Relaxed structures from a DFT study of an interstitial O2 molecule in amorphous In2O3

They can include metastable forms and reference structures, such as a clean host or a free molecule. Learned potentials proposed many of the starting structures, and made any amorphous part.

A periodic cell (In72O110, charge -2), relaxed in HSE06:
182
Lattice="13.4645 0 0 0 13.4645 0 0 0 13.4645" pbc="T T T"
O 0.517 4.341 0.016
O 7.122 9.587 0.137
O 2.566 1.951 0.221
In 7 0.13 0.308
In 7.797 5.151 0.335
In 13.358 6.517 0.337
In 0.737 0.807 0.353
O 8.442 1.668 0.372
O 4.197 7.834 0.353
In 4.867 3.154 0.473
O 11.44 5.605 0.471
In 3.762 0.082 0.609
In 10.495 1.048 0.654
O 5.499 12.069 0.67
O 12.309 13.372 0.733
In 10.307 7.625 0.835
In 8.786 10.682 0.783
In 3.275 6.035 0.854
In 6.271 7.808 0.902
O 1.907 12.589 1.001
O 12.324 8.11 1.128
O 11.527 2.806 1.298
O 5.838 5.703 1.311
O 8.374 6.961 1.402
O 9.854 12.545 1.374
O 12.983 10.888 1.719
O 3.392 4.144 1.874
O 2.043 9.248 1.881
O 10.044 9.496 1.87
In 1.214 3.833 2.012
O 1.223 5.95 2.033
O 8.873 4.378 2.147
O 0.721 1.83 2.336
O 5.971 3.005 2.303
In 11.031 4.682 2.264
O 7.173 0.51 2.385
In 8.097 2.513 2.528
In 5.83 11.087 2.544
In 11.653 12.241 2.515
O 3.913 0.836 2.594
O 5.724 9.007 2.571
In 1.639 11.24 2.565
O 7.915 11.095 2.779
In 12.548 9.139 2.869
O 9.973 1.393 2.956
In 5.078 4.953 3.123
O 3.678 6.679 3.07
In 3.766 8.819 3.061
O 3.753 10.978 3.176
O 12.789 4.032 3.323
O 10.579 6.398 3.343
In 8.812 12.999 3.259
In 12.111 1.975 3.388
In 8.49 6.302 3.473
In 5.604 1.245 3.734
O 12.606 0.04 3.796
In 2.233 1.261 3.783
In 1.751 6.81 3.867
In 9.313 9.812 3.95
O 10.359 11.746 4.123
O 1.896 12.729 4.142
O 6.723 5.646 4.244
O 0.001 7.791 4.204
O 0.244 10.646 4.24
O 5.81 12.452 4.234
O 8.138 8.169 4.35
O 11.185 9.097 4.424
O 7.352 2.274 4.562
O 1.816 3.097 4.614
O 2.648 8.672 4.89
In 3.806 12.221 4.91
O 4.764 3.97 4.968
In 11.424 7.218 5.211
O 8.381 13.147 5.31
O 4.23 0.854 5.374
In 0.047 4.059 5.371
O 8.936 4.316 5.433
In 0.034 12.471 5.377
O 12.059 2.516 5.585
O 1.617 5.574 5.587
O 5.6 9.954 5.621
In 6.749 4.125 5.669
O 9.104 5.742 5.767
In 0.679 9.299 5.776
In 6.823 8.287 5.877
In 6.836 11.646 5.877
O 12.048 5.391 5.994
In 3.07 3.991 6.069
O 8.54 10.501 6.077
In 8.297 1.444 6.342
In 10.045 12.157 6.28
O 1.128 0.511 6.407
In 10.692 4.027 6.638
O 5.077 7.355 6.604
In 3.903 9.17 6.641
O 11.877 13.128 6.742
O 13.05 7.845 6.839
O 3.367 11.428 6.768
O 10.201 7.733 6.944
O 6.585 2.404 7.079
O 0.479 11.076 7.146
In 12.971 1.468 7.342
In 4.867 1.125 7.399
O 9.72 2.451 7.407
In 1.33 6.594 7.406
O 2.015 8.579 7.455
O 3.571 2.741 7.594
O 0.376 3.501 7.555
O 6.942 5.095 7.626
O 10.809 10.779 7.591
O 6.071 12.614 7.564
O 7.644 8.245 7.797
O 8.864 0.039 7.908
O 3.109 5.439 7.897
In 8.695 6.433 7.854
In 1.89 12.704 7.91
In 9.244 9.587 8.133
In 5.165 6.161 8.27
In 11.684 7.278 8.33
O 10.572 5.302 8.461
O 4.568 9.579 8.613
In 12.306 11.745 8.578
O 3.666 0.059 8.768
In 4.543 11.587 8.772
In 6.87 3.268 8.978
O 0.004 6.286 9.013
O 0.207 13.412 8.98
In 1.264 9.591 9.116
In 9.993 1.331 9.213
O 12.003 2.155 9.198
In 3.168 3.796 9.302
In 7.359 12.92 9.331
In 13.024 4.151 9.353
O 6.07 1.353 9.493
O 2.368 11.292 9.542
O 10.453 8.416 9.565
O 8.581 11.117 9.645
O 5.241 4.321 9.683
O 12.866 10.058 9.806
O 8.72 3.187 9.941
O 8.375 6.359 9.983
O 11.166 13.019 10.027
O 4.888 6.791 10.202
O 2.266 8.226 10.325
O 1.465 4.572 10.471
In 9.843 5.014 10.521
In 4.406 8.735 10.492
O 5.704 12.206 10.523
O 3.174 2.369 10.747
O 8.648 0.532 10.751
In 12.776 0.748 10.755
In 4.533 0.786 10.81
In 1.07 6.67 10.928
O 6.431 9.253 10.938
O 11.827 4.562 10.961
In 9.633 12.063 11.169
In 7.974 7.959 11.308
In 11.526 8.953 11.256
In 5.49 5.32 11.581
In 2.157 11.637 11.594
O 12.794 7.393 11.778
In 8.626 2.493 11.945
O 3.872 10.129 12.021
O 0.383 12.847 11.984
O 0.099 2.12 12.117
O 3.44 13.081 12.059
O 10.754 1.856 12.164
In 1.968 3.308 12.195
In 6.016 10.844 12.249
O 11.051 10.841 12.222
O 9.771 8.23 12.35
O 9.313 4.43 12.473
O 6.857 6.655 12.506
O 1.01 10.2 12.541
O 6.589 3.771 12.625
O 3.804 4.62 12.68
O 8.027 12.016 12.715
In 11.981 3.593 12.799
O 1.795 6.945 12.944
O 5.361 1.244 13.071
In 12.85 11.409 13.137
In 2.501 8.958 13.289
